Relaxed surfaces of Ta3Al2C (P4132)

Miller indices refer to the conventional cell with roughly a = 7.1 Å. A slab's termination, or an adsorbate's site, needn't be the most stable one. Unless it was free, the lattice is the bulk crystal's, which may come from another functional.

A (110) slab with H added as an adsorbate (16 Al, 8 C, 1 H and 24 Ta atoms), relaxed in RPBE with the first 28 atoms held:
49
Lattice="7.1244 0 0 0 10.0754 0 0 0 24.1668" pbc="T T F"
Al 4 2.437 6.339
Al 4.906 5.12 6.339
Ta 5.547 7.88 6.412
Ta 3.359 9.752 6.412
Al 5.965 0.613 6.857
Al 2.94 6.944 6.857
C 0.891 3.778 7.331
Ta 1.486 1.678 7.573
Ta 0.295 5.879 7.573
Ta 0.891 8.816 7.853
Ta 6.152 3.285 8.206
Ta 2.753 4.272 8.206
C 6.213 7.587 8.362
C 2.692 10.045 8.362
Ta 4.453 8.816 8.863
Ta 3.844 1.69 9.196
Ta 5.061 5.866 9.196
Al 6.592 0.711 9.512
Al 2.313 6.846 9.512
C 4.453 3.778 9.557
Al 1.276 2.512 10.273
Al 0.505 5.044 10.273
Ta 6.815 7.948 10.448
Ta 2.091 9.684 10.448
Ta 5.653 2.91 11.219
Ta 3.253 4.646 11.219
Al 4.838 0.007 11.394
Al 4.067 7.55 11.394
Al 3.04 1.809 12.149
Al 5.865 5.748 12.149
C 0.891 8.816 12.124
Ta 0.304 0.832 12.462
Ta 1.477 6.724 12.462
Ta 0.891 3.778 12.803
C 6.254 2.542 13.296
C 2.651 5.014 13.297
Ta 6.231 8.36 13.394
Ta 2.674 9.271 13.394
Ta 4.453 3.778 13.824
Ta 5.067 0.843 14.127
Ta 3.838 6.713 14.127
C 4.453 8.816 14.715
Al 2.385 1.896 14.772
Al 6.519 5.661 14.773
Ta 6.916 2.826 15.246
Ta 1.989 4.729 15.245
Al 0.455 0.049 15.284
Al 1.326 7.506 15.284
H 4.452 8.81 15.825

A (110) slab with N added as an adsorbate (16 Al, 8 C, 1 N and 24 Ta atoms), relaxed in RPBE with the first 28 atoms held:
49
Lattice="7.1244 0 0 0 10.0754 0 0 0 24.1668" pbc="T T F"
Al 4 2.437 6.339
Al 4.906 5.12 6.339
Ta 5.547 7.88 6.412
Ta 3.359 9.752 6.412
Al 5.965 0.613 6.857
Al 2.94 6.944 6.857
C 0.891 3.778 7.331
Ta 1.486 1.678 7.573
Ta 0.295 5.879 7.573
Ta 0.891 8.816 7.853
Ta 6.152 3.285 8.206
Ta 2.753 4.272 8.206
C 6.213 7.587 8.362
C 2.692 10.045 8.362
Ta 4.453 8.816 8.863
Ta 3.844 1.69 9.196
Ta 5.061 5.866 9.196
Al 6.592 0.711 9.512
Al 2.313 6.846 9.512
C 4.453 3.778 9.557
Al 1.276 2.512 10.273
Al 0.505 5.044 10.273
Ta 6.815 7.948 10.448
Ta 2.091 9.684 10.448
Ta 5.653 2.91 11.219
Ta 3.253 4.646 11.219
Al 4.838 0.007 11.394
Al 4.067 7.55 11.394
Al 5.875 5.746 12.14
C 0.9 8.805 12.098
Al 3.026 1.814 12.154
Ta 0.282 0.816 12.479
Ta 1.496 6.712 12.471
Ta 0.896 3.772 12.809
C 6.257 2.545 13.297
C 2.683 5.051 13.339
Ta 2.608 9.312 13.43
Ta 6.364 8.311 13.477
Ta 4.454 3.765 13.794
Ta 5.046 0.845 14.083
Ta 3.819 6.751 14.296
C 4.478 8.831 14.295
Al 6.517 5.623 14.737
Al 2.398 1.913 14.806
Al 0.456 0.095 15.342
Ta 6.873 2.806 15.269
Ta 1.984 4.706 15.291
Al 1.289 7.572 15.341
N 2.746 6.464 15.959

A (110) slab with N added as an adsorbate (16 Al, 8 C, 1 N and 24 Ta atoms), relaxed in RPBE with the first 28 atoms held:
49
Lattice="7.1244 0 0 0 10.0754 0 0 0 24.1668" pbc="T T F"
Al 4 2.437 6.339
Al 4.906 5.12 6.339
Ta 5.547 7.88 6.412
Ta 3.359 9.752 6.412
Al 5.965 0.613 6.857
Al 2.94 6.944 6.857
C 0.891 3.778 7.331
Ta 1.486 1.678 7.573
Ta 0.295 5.879 7.573
Ta 0.891 8.816 7.853
Ta 6.152 3.285 8.206
Ta 2.753 4.272 8.206
C 6.213 7.587 8.362
C 2.692 10.045 8.362
Ta 4.453 8.816 8.863
Ta 3.844 1.69 9.196
Ta 5.061 5.866 9.196
Al 6.592 0.711 9.512
Al 2.313 6.846 9.512
C 4.453 3.778 9.557
Al 1.276 2.512 10.273
Al 0.505 5.044 10.273
Ta 6.815 7.948 10.448
Ta 2.091 9.684 10.448
Ta 5.653 2.91 11.219
Ta 3.253 4.646 11.219
Al 4.838 0.007 11.394
Al 4.067 7.55 11.394
Al 3.028 1.819 12.129
Al 5.878 5.737 12.129
C 0.891 8.816 12.097
Ta 0.273 0.836 12.468
Ta 1.509 6.72 12.468
Ta 0.891 3.778 12.945
C 6.229 2.514 13.334
C 2.676 5.042 13.334
Ta 6.322 8.326 13.44
Ta 2.584 9.306 13.44
Ta 4.453 3.778 13.809
Ta 5.013 0.831 14.085
Ta 3.892 6.726 14.085
C 4.453 8.816 14.313
Al 2.403 1.848 14.714
Al 6.502 5.709 14.714
Al 0.425 0.042 15.302
Al 1.356 7.515 15.302
Ta 6.954 2.779 15.4
Ta 1.951 4.778 15.4
N 0.891 3.778 16.663

A (110) slab with Cl added as an adsorbate (16 Al, 8 C, 1 Cl and 24 Ta atoms), relaxed in RPBE with the first 24 atoms held:
49
Lattice="7.1244 0 0 0 10.0754 0 0 0 24.1668" pbc="T T F"
Al 4 2.437 6.339
Al 4.906 5.12 6.339
Ta 5.547 7.88 6.412
Ta 3.358 9.752 6.412
Al 5.965 0.613 6.857
Al 2.94 6.944 6.857
C 0.891 3.778 7.332
Ta 1.486 1.678 7.574
Ta 0.295 5.879 7.574
Ta 0.891 8.816 7.853
Ta 6.152 3.285 8.206
Ta 2.753 4.272 8.206
C 6.213 7.587 8.362
C 2.692 10.045 8.362
Ta 4.453 8.816 8.863
Ta 3.844 1.69 9.196
Ta 5.061 5.866 9.196
Al 6.592 0.711 9.512
Al 2.313 6.845 9.512
C 4.453 3.778 9.557
Al 1.276 2.512 10.273
Al 0.505 5.044 10.273
Ta 6.815 7.948 10.448
Ta 2.091 9.684 10.448
Ta 5.649 2.912 11.227
Ta 3.256 4.645 11.227
Al 4.845 0.004 11.392
Al 4.061 7.552 11.392
Al 3.04 1.807 12.127
Al 5.866 5.749 12.128
C 0.891 8.816 12.101
Ta 0.288 0.843 12.476
Ta 1.493 6.714 12.476
Ta 0.891 3.778 12.83
C 6.25 2.552 13.325
C 2.655 5.004 13.325
Ta 6.32 8.333 13.45
Ta 2.586 9.299 13.45
Ta 4.453 3.778 13.837
Ta 5.056 0.851 14.093
Ta 3.85 6.705 14.094
C 4.453 8.816 14.308
Al 2.383 1.863 14.697
Al 6.522 5.694 14.699
Al 0.432 0.077 15.319
Ta 6.93 2.854 15.321
Ta 1.975 4.702 15.322
Al 1.349 7.479 15.319
Cl 0.893 3.777 17.45

A (310) slab (40 Al, 20 C and 60 Ta atoms), relaxed in r2SCAN:
120
Lattice="7.0587 0 0 0 22.3216 0 0 0 26.2027" pbc="T T F"
Al 4.839 19.347 7.572
C 0.813 17.811 7.898
C 6.172 4.859 8.122
Ta 5.096 3.136 8.249
Ta 6.651 11.261 8.178
Al 5.923 8.454 8.314
Al 6.541 14.001 8.275
Ta 0.745 6.234 8.358
Ta 6.128 16.916 8.363
Al 3.979 10.311 8.534
Al 0.488 1.747 8.689
Al 2.362 3.829 8.717
Ta 2.081 12.541 8.745
Ta 3.83 15.071 8.67
Ta 2.678 17.724 8.704
Ta 5.504 21.97 8.697
Al 2.941 20.746 8.757
Ta 0.279 19.568 8.908
Ta 4.388 5.954 9.025
C 2.636 7.244 9.016
Ta 1.451 9.033 9.244
Ta 3.294 1.215 9.512
Al 4.779 12.59 9.704
Al 1.292 15.255 9.724
C 4.441 16.752 9.715
C 0.906 11.12 9.763
Ta 6.713 4.409 10.192
Ta 5.039 18.742 10.329
C 6.131 20.711 10.291
Ta 0.904 21.972 10.464
Al 5.814 1.75 10.625
Al 6.546 7.328 10.592
Ta 3.858 8.304 10.628
Ta 6.18 10.188 10.709
Al 4.011 3.677 10.779
Ta 5.657 15.24 10.836
Ta 2.062 5.963 10.852
Al 0.525 17.51 10.897
Al 2.296 19.462 11.024
Ta 2.623 10.972 11.098
Ta 0.299 12.853 11.058
Al 3.017 13.865 11.115
Ta 4.419 21.567 11.312
C 2.657 0.54 11.439
Ta 1.462 2.403 11.421
Ta 3.199 16.74 11.551
Al 4.8 5.89 11.897
C 0.93 4.467 11.971
Al 1.265 8.591 12.041
C 4.382 10.024 11.981
Ta 6.764 20.06 12.313
Ta 4.976 12.086 12.614
C 6.173 13.937 12.562
Ta 0.889 15.274 12.693
Al 5.805 17.368 12.831
Al 6.568 0.639 12.872
Ta 3.853 1.674 12.914
Ta 6.21 3.508 12.926
Al 4.022 19.294 13.006
Ta 5.599 8.541 13.076
Ta 2.07 21.593 13.126
Al 0.492 10.84 13.197
Ta 2.681 4.304 13.277
Ta 0.323 6.139 13.288
Al 3.039 7.174 13.331
Al 2.275 12.766 13.372
Ta 4.418 14.861 13.509
C 2.643 16.197 13.64
Ta 1.446 18.048 13.589
Ta 3.235 10.074 13.89
C 4.459 3.346 14.232
C 0.852 20.11 14.222
Al 4.794 21.543 14.162
Al 1.271 1.923 14.306
Ta 6.729 13.395 14.651
Ta 4.991 5.41 14.782
C 6.187 7.272 14.764
Ta 0.889 8.567 14.89
Al 6.547 16.27 15.088
Ta 3.829 17.281 15.145
Ta 6.152 19.162 15.105
Al 5.826 10.672 15.179
Al 4.054 12.624 15.306
Ta 5.591 1.849 15.35
Al 0.482 4.135 15.423
Ta 2.127 14.894 15.366
Ta 2.651 19.947 15.493
Al 3.017 0.485 15.611
Al 2.285 6.063 15.578
Ta 0.329 21.83 15.574
Ta 4.433 8.162 15.739
C 2.602 9.423 15.912
Ta 1.509 11.392 15.874
Ta 3.183 3.403 16.01
C 4.435 19.014 16.439
C 0.912 13.382 16.488
Al 4.821 14.879 16.479
Al 1.25 17.544 16.498
Ta 6.823 6.598 16.69
Ta 4.981 21.101 16.958
C 6.165 0.568 17.186
Ta 0.859 1.858 17.178
Ta 3.808 10.566 17.295
Al 6.471 9.388 17.446
Al 5.891 3.983 17.486
Al 4.017 6.065 17.514
Ta 1.974 8.164 17.506
Ta 6.208 12.41 17.498
Ta 0.301 15.063 17.533
Ta 5.611 17.593 17.457
Al 0.45 19.823 17.669
Ta 4.275 1.578 17.845
Ta 2.598 13.218 17.839
Al 3.012 16.134 17.928
Al 2.394 21.68 17.889
Ta 1.567 4.676 17.954
Ta 3.122 18.873 18.025
C 2.643 2.954 18.081
C 4.342 12.323 18.305
Al 1.309 10.787 18.631

A (211) slab (32 Al, 16 C and 48 Ta atoms), relaxed in r2SCAN:
96
Lattice="9.9825 0 0 0 12.226 0 0 0 26.3679" pbc="T T F"
Al 9.144 1.175 7.746
Ta 8.186 10.58 7.704
Ta 7.078 3.095 7.847
C 6.173 10.711 8.009
Ta 1.194 11.517 7.972
Al 9.924 3.776 8.16
Ta 5.444 8.556 8.309
Al 8.161 7.904 8.436
Ta 4.215 11.281 8.552
C 2.582 0.522 8.717
Al 2.529 4.263 8.746
Al 2.58 8.997 8.68
Ta 6.659 0.458 8.935
C 5.165 6.592 8.883
Ta 0.778 6.606 8.957
Al 8.18 5.361 9.222
Ta 4.108 1.823 9.381
Al 0.05 9.427 9.475
C 6.207 2.544 9.571
Ta 5.454 4.652 9.605
Ta 1.236 1.827 9.911
Al 9.272 11.923 9.92
Ta 7.032 10.065 10.133
Ta 3.356 6.645 10.173
Ta 8.323 2.53 10.279
Ta 2.117 11.325 10.562
Ta 6.275 7.276 10.657
Al 4.258 9.432 10.695
Ta 0.381 4.562 10.971
C 1.263 6.594 10.972
Al 4.98 11.929 11.138
Al 3.189 3.798 11.254
Ta 9.142 7.3 11.27
C 0.049 2.524 11.695
Ta 5.78 2.523 11.703
Al 7.501 4.944 11.741
Ta 1.707 8.659 11.717
Al 7.486 0.161 11.782
C 7.517 8.671 11.778
Al 3.189 1.318 12.106
Al 4.977 5.372 12.348
Ta 9.142 10.042 12.287
Ta 0.392 0.518 12.484
C 1.245 10.678 12.493
Al 4.292 7.854 12.781
Ta 2.094 5.965 12.88
Ta 6.248 10.04 12.96
Ta 8.337 2.566 13.191
Ta 3.346 10.679 13.177
Ta 1.257 3.204 13.408
Ta 7.085 7.28 13.488
Al 9.284 5.391 13.587
Ta 5.383 0.5 13.884
C 6.236 2.567 13.874
Al 9.968 7.873 14.02
Ta 4.151 3.203 14.081
Al 8.18 11.926 14.262
Al 2.495 0.858 14.586
C 2.525 4.574 14.59
Al 2.509 8.301 14.626
Ta 6.699 4.586 14.651
Ta 0.788 10.722 14.665
C 5.04 10.72 14.673
Ta 4.151 5.945 15.098
Al 8.181 9.447 15.114
Al 9.971 1.316 15.23
C 6.254 6.651 15.396
Ta 5.372 8.682 15.397
Al 9.249 3.813 15.672
Ta 1.283 5.969 15.711
Ta 7.109 1.919 15.806
Ta 3.332 10.715 16.089
Ta 2.041 3.18 16.235
Ta 8.347 6.6 16.195
Al 4.28 1.322 16.448
Ta 6.227 11.418 16.457
Ta 0.463 8.593 16.763
C 1.216 10.701 16.797
Al 5.041 3.818 16.893
Ta 9.099 11.422 16.987
Al 3.189 7.884 17.146
Ta 1.668 0.561 17.433
Ta 5.769 6.639 17.411
C 0.174 6.653 17.485
Al 7.521 8.982 17.622
C 7.573 0.497 17.65
Al 7.571 4.248 17.688
Ta 9.206 1.964 17.816
Al 3.17 5.341 17.932
Ta 0.453 4.689 18.059
Al 4.933 9.469 18.208
Ta 6.186 1.728 18.396
C 1.182 2.534 18.359
Ta 2.087 10.15 18.521
Al 4.153 12.07 18.622
Ta 3.195 2.665 18.664

A (311) slab (40 Al, 20 C and 60 Ta atoms), relaxed in r2SCAN with the first 43 atoms held:
120
Lattice="9.9825 0 0 4.9913 16.5541 0 0 0 25.2061" pbc="T T F"
C 1.248 1.881 10.691
C 6.239 10.158 10.691
C 4.991 14.297 10.691
Ta 10.78 14.297 10.691
Al 4.288 4.727 10.875
Al 8.19 13.004 10.875
Ta 9.134 2.483 11.031
Ta 2.097 6.621 11.031
Ta 11.23 9.437 11.031
Al 7.487 0.096 11.107
Ta 5.39 12.16 11.075
Ta 8.336 10.038 11.371
Al 4.991 7.101 11.707
Al 4.991 0.424 11.803
Ta 1.698 3.762 11.755
C 7.487 3.762 11.755
Ta 13.327 14.041 12.139
Al 7.487 7.429 12.403
Ta 10.381 11.919 12.435
Ta 2.097 0.904 12.479
Ta 9.134 5.042 12.479
Ta 6.239 14.642 12.479
Al 4.288 2.798 12.635
Al 13.181 11.075 12.635
C 11.23 5.643 12.819
Ta 5.789 9.782 12.819
C 9.983 9.782 12.819
C 11.23 13.921 12.819
Al 9.279 0.212 13.003
Al 3.199 8.489 13.003
Ta 7.088 2.106 13.159
Ta 6.239 4.922 13.159
Ta 10.381 7.645 13.203
Al 7.487 12.135 13.235
Ta 9.134 14.522 13.159
Ta 3.345 5.523 13.5
Al 9.983 2.586 13.835
Al 4.991 12.463 13.932
C 7.487 15.802 13.883
Ta 11.68 15.802 13.883
Ta 8.336 9.526 14.267
Al 2.496 2.914 14.531
Ta 5.39 7.404 14.564
Al 5.146 16.258 7.593
Al 4.92 9.442 7.677
C 7.474 12.779 7.774
Ta 11.575 12.832 7.795
Ta 8.195 6.311 8.089
Al 7.63 16.533 8.104
Al 8.154 3.559 8.335
Ta 5.428 4.233 8.347
Ta 12.146 9.902 8.341
Al 4.226 11.924 8.278
Ta 9.042 13.944 8.279
C 6.178 6.389 8.417
Ta 11.182 7.186 8.428
C 11.182 14.682 8.419
Al 9.193 9.063 8.527
C 5.175 2.174 8.552
Ta 0.816 2.248 8.688
Al 8.244 0.952 8.779
Al 2.601 4.629 8.84
Ta 6.962 11.134 8.845
Ta 4.193 6.994 8.948
Ta 5.455 0.098 8.998
Ta 6.234 14.011 8.969
Ta 13.289 14.588 9.231
Al 9.95 11.5 9.5
Ta 6.657 8.24 9.617
C 2.523 8.265 9.627
Al 10.036 4.908 9.651
Ta 3.384 2.041 9.891
Al 12.448 11.938 10.273
Ta 6.268 2.559 10.409
Ta 7.059 5.415 10.383
Ta 4.133 9.535 10.399
Ta 5.375 16.446 10.392
Al 9.272 7.313 10.503
Al 8.2 15.603 10.498
Ta 4.159 0.511 14.585
Ta 11.21 10.132 14.63
Ta 12.088 12.929 14.604
Al 8.2 6.591 14.783
Al 14.239 14.845 14.788
C 6.294 1.165 14.948
Ta 10.736 5.275 14.918
C 4.911 5.29 15.007
C 6.23 9.387 15.009
Al 8.19 3.979 15.112
Al 9.274 12.261 15.147
Ta 1.289 0.454 15.225
Ta 4.138 10.026 15.313
Ta 7.042 14.139 15.257
Ta 5.392 3.152 15.374
Al 2.484 7.631 15.391
Ta 8.389 0.969 15.783
Ta 6.678 11.32 15.969
Al 10.038 14.645 15.996
Al 9.912 8.058 16.118
C 12.535 11.274 16.069
Ta 3.123 5.023 16.411
Ta 10.433 2.891 16.625
Ta 6.286 5.629 16.587
Ta 4.211 12.643 16.619
Ta 7.049 8.363 16.668
Al 12.572 14.939 16.806
Ta 5.816 0.72 16.881
Al 3.292 2.15 16.878
C 10.196 0.851 17.118
C 11.078 5.009 17.09
Al 9.164 10.463 17.104
Ta 11.203 12.317 17.229
C 6.171 13.118 17.217
Ta 9.128 5.543 17.258
Al 4.338 7.691 17.298
Ta 12.015 9.657 17.319
Ta 5.419 15.351 17.274
Al 8.157 16.053 17.293
Al 7.565 3.181 17.476
Ta 8.172 13.258 17.554

A (210) slab (32 Al, 16 C and 48 Ta atoms), relaxed in r2SCAN:
96
Lattice="7.0587 0 0 0 15.7837 0 0 0 27.307" pbc="T T F"
Al 4.866 4.213 7.573
Ta 1.491 0.501 7.677
C 2.896 14.751 7.664
C 0.918 2.542 7.907
Al 2.151 11.211 7.919
Ta 4.181 13.249 7.871
Al 0.532 9.189 8.027
Ta 5.594 6.849 8.335
Al 2.986 5.776 8.544
Ta 6.113 1.948 8.768
Ta 0.302 4.533 8.835
Ta 3.309 8.63 8.92
Al 6.465 14.85 8.901
Ta 2.705 2.813 8.971
Ta 3.822 0.136 9.187
Ta 6.721 11.983 9.167
Ta 1.991 13.625 9.488
Al 4.002 11.248 9.838
Al 5.829 9.325 9.896
Ta 0.96 7.231 10.012
C 4.409 2.01 10.109
C 6.207 5.947 10.099
Al 1.188 0.529 10.363
Ta 5.022 4.078 10.414
Al 4.768 13.622 10.587
Ta 1.459 10.078 10.653
C 2.692 8.264 10.895
C 0.889 12.21 10.862
Al 2.305 4.856 10.989
Ta 4.443 6.95 10.957
Al 0.509 2.931 11.164
Ta 5.613 0.668 11.41
Al 3.006 15.109 11.846
Ta 3.2 2.253 11.924
Ta 6.165 11.409 11.945
Ta 0.294 14.084 11.917
Ta 6.777 5.618 12.187
Ta 3.866 9.593 12.222
Ta 2.612 12.259 12.211
Al 6.578 8.558 12.289
Ta 2.092 7.247 12.735
Al 4.021 4.958 12.984
Al 5.787 3.036 13.094
Ta 0.863 0.928 13.214
C 4.403 11.456 13.266
C 6.161 15.385 13.261
Al 1.282 10.039 13.532
Ta 4.968 13.561 13.54
Ta 1.439 3.801 13.767
Al 4.812 7.323 13.775
C 2.632 1.977 14.046
C 0.874 5.906 14.041
Ta 4.393 0.651 14.093
Al 2.257 14.326 14.213
Al 0.491 12.404 14.323
Ta 5.622 10.115 14.572
Al 3.049 8.805 15.018
Ta 6.141 5.103 15.096
Ta 0.336 7.77 15.085
Ta 3.247 11.744 15.12
Ta 3.823 3.278 15.39
Ta 2.636 5.953 15.362
Ta 6.729 15.109 15.383
Al 6.535 2.253 15.461
Ta 2.083 0.911 15.897
Al 4.038 14.432 16.143
Ta 0.913 10.412 16.35
Al 5.835 12.507 16.318
C 4.418 5.152 16.445
C 6.222 9.098 16.412
Al 1.239 3.74 16.72
Ta 4.988 7.284 16.654
Al 4.717 1.05 16.944
Ta 1.493 13.284 16.893
C 2.678 11.415 17.208
C 0.88 15.352 17.198
Ta 4.489 10.131 17.295
Al 2.3 8.037 17.411
Al 0.472 6.114 17.469
Ta 5.52 3.738 17.819
Ta 0.293 1.442 18.12
Ta 3.191 5.379 18.14
Ta 6.234 14.549 18.336
Al 2.935 2.512 18.406
Ta 6.839 8.732 18.387
Ta 3.832 12.829 18.472
Ta 2.584 15.414 18.539
Al 6.515 11.586 18.763
Ta 2.064 10.513 18.972
Al 4.061 8.174 19.28
Ta 0.651 4.113 19.436
Al 5.68 6.151 19.388
C 4.448 14.82 19.4
Ta 5.02 1.078 19.63
C 6.426 2.611 19.643
Al 1.337 13.149 19.734

A (311) slab (40 Al, 20 C and 60 Ta atoms), relaxed in r2SCAN with the first 44 atoms held:
120
Lattice="9.9825 0 0 4.9913 16.5541 0 0 0 25.6383" pbc="T T F"
Al 4.288 4.727 10.875
Al 8.19 13.004 10.875
Ta 9.134 2.483 11.031
Ta 2.097 6.621 11.031
Ta 11.23 9.437 11.031
Al 7.487 0.096 11.107
Ta 5.39 12.16 11.075
Ta 8.336 10.038 11.371
Al 4.991 7.101 11.707
Al 4.991 0.424 11.803
Ta 1.698 3.762 11.755
C 7.487 3.762 11.755
Ta 13.327 14.041 12.139
Al 7.487 7.429 12.403
Ta 10.381 11.919 12.435
Ta 2.097 0.904 12.479
Ta 9.134 5.042 12.479
Ta 6.239 14.642 12.479
Al 4.288 2.798 12.635
Al 13.181 11.075 12.635
C 11.23 5.643 12.819
Ta 5.789 9.782 12.819
C 9.983 9.782 12.819
C 11.23 13.921 12.819
Al 9.279 0.212 13.003
Al 3.199 8.489 13.003
Ta 7.088 2.106 13.159
Ta 6.239 4.922 13.159
Ta 10.381 7.645 13.203
Al 7.487 12.135 13.235
Ta 9.134 14.522 13.159
Ta 3.345 5.523 13.5
Al 9.983 2.586 13.835
Al 4.991 12.463 13.932
C 7.487 15.802 13.883
Ta 11.68 15.802 13.883
Ta 8.336 9.526 14.267
Al 2.496 2.914 14.531
Ta 4.142 0.527 14.607
Ta 5.39 7.404 14.564
Ta 11.23 10.127 14.607
Ta 12.079 12.943 14.607
Al 8.19 6.56 14.764
Al 14.271 14.837 14.764
Al 5.123 16.228 7.598
Ta 11.566 12.784 7.795
Ta 8.178 6.34 8.082
Al 7.625 16.468 8.094
Al 4.263 11.915 8.235
Al 8.161 3.57 8.34
Ta 5.43 4.219 8.356
C 6.171 6.438 8.433
Ta 11.182 7.207 8.426
Ta 12.051 9.97 8.361
Ta 9.067 13.968 8.361
C 11.133 14.672 8.405
C 5.188 2.167 8.539
Al 9.173 9.093 8.524
Ta 0.813 2.229 8.693
Al 8.234 0.96 8.774
Al 2.6 4.622 8.834
Ta 5.454 0.088 9.001
Ta 4.21 6.914 9.029
Ta 7.037 11.231 8.963
Ta 6.237 14.007 9.017
Ta 13.228 14.621 9.215
C 2.553 8.281 9.544
Al 9.911 11.516 9.491
Al 10.037 4.913 9.644
Ta 6.681 8.248 9.668
Ta 3.401 2.036 9.877
Ta 4.129 9.536 10.338
Al 12.452 11.942 10.264
Ta 6.276 2.563 10.411
Ta 7.048 5.422 10.383
Ta 5.372 16.425 10.385
Al 9.279 7.313 10.494
Al 8.195 15.596 10.511
C 6.225 10.181 10.619
C 1.295 1.86 10.674
C 4.929 14.262 10.663
Ta 10.746 14.27 10.677
Ta 10.752 5.235 14.922
C 6.212 9.452 14.926
C 6.278 1.162 14.963
C 4.941 5.303 14.986
Al 8.184 3.934 15.147
Al 9.284 12.264 15.141
Ta 1.29 0.443 15.237
Ta 5.367 3.161 15.257
Ta 4.132 10.03 15.307
Ta 7.048 14.147 15.256
Al 2.411 7.616 15.388
Ta 8.389 0.94 15.742
Ta 6.686 11.374 15.934
Al 10.037 14.652 15.999
C 12.554 11.264 16.118
Al 9.802 8.003 16.288
Ta 3.247 5.006 16.45
Ta 10.445 2.801 16.62
Ta 6.3 5.626 16.638
Ta 4.219 12.652 16.601
Ta 6.893 8.532 16.682
Al 12.577 14.927 16.805
Ta 5.816 0.791 16.947
Al 3.274 2.079 16.881
C 11.233 4.925 17.042
C 10.157 0.8 17.13
Al 9.143 10.486 17.108
C 8.061 6.941 17.152
Al 4.257 7.754 17.244
Ta 11.193 12.325 17.219
C 6.175 13.127 17.217
Ta 9.229 5.275 17.346
Ta 11.895 9.607 17.28
Ta 5.428 15.318 17.282
Al 8.168 16.013 17.297
Al 7.649 3.001 17.586
Ta 8.178 13.246 17.563
Al 5.159 3.391 18.03
